Relaxed surfaces of AgLiAl2Zn4O8 (P21)

Miller indices refer to the conventional cell with roughly a = 13.1 Å, b = 5.2 Å, c = 5.4 Å, beta = 90.2°. A slab's termination, or an adsorbate's site, needn't be the most stable one. Unless it was free, the lattice is the bulk crystal's, which may come from another functional.

A (001) slab (4 Ag, 8 Al, 4 Li, 32 O and 16 Zn atoms), relaxed in r2SCAN:
64
Lattice="5.1879 0 0 0 13.1024 0 0 0 23.5386" pbc="T T F"
O 4.421 0.358 7.24
O 4.479 9.387 7.16
Ag 4.994 11.436 7.249
O 4.562 6.537 7.405
O 4.523 3.267 7.461
Zn 2.629 0.019 7.649
O 1.701 1.672 7.649
Zn 2.694 3.288 7.626
Zn 2.737 6.518 7.624
Zn 2.701 9.725 7.629
Al 5.157 1.745 7.979
Al 5.15 8.039 8.04
O 1.748 8.114 8.047
Li 5.153 4.902 8.1
O 1.95 4.915 8.373
O 2.115 11.408 8.351
O 4.938 1.652 9.774
O 4.575 8.132 9.75
Li 2.539 8.14 10.037
Ag 2.612 1.605 10.09
O 4.299 4.928 10.091
Al 2.535 4.975 10.069
Al 2.525 11.344 10.096
O 4.266 11.395 10.245
Zn 5.129 9.736 10.733
Zn 5.112 3.314 10.83
O 1.941 6.459 10.823
Zn 5.128 6.556 10.801
O 1.921 9.839 10.797
Zn 5.091 13.057 10.754
O 1.878 3.61 10.944
O 1.833 12.717 10.935
O 4.427 0.327 12.604
O 4.472 9.435 12.595
O 4.515 3.205 12.742
Zn 2.535 6.488 12.738
O 4.535 6.585 12.715
Zn 2.518 9.73 12.708
Zn 2.535 3.308 12.806
Zn 2.497 13.09 12.784
O 1.672 1.649 13.293
Al 5.119 1.7 13.442
O 1.705 8.116 13.448
Ag 0.018 11.439 13.449
Li 5.133 4.904 13.501
Al 5.128 8.069 13.47
O 1.981 4.912 13.788
O 2.344 11.392 13.764
O 4.708 1.637 15.187
O 4.544 8.129 15.165
Li 2.559 8.142 15.438
O 4.342 4.93 15.492
Al 2.556 5.005 15.499
Al 2.563 11.299 15.56
Zn 0.107 3.319 15.909
Zn 0.143 6.526 15.915
Zn 0.1 9.757 15.913
O 4.295 11.372 15.89
Zn 0.035 13.025 15.89
O 1.968 6.508 16.134
O 1.929 9.777 16.077
Ag 2.4 1.608 16.29
O 1.827 12.686 16.299
O 1.885 3.657 16.379
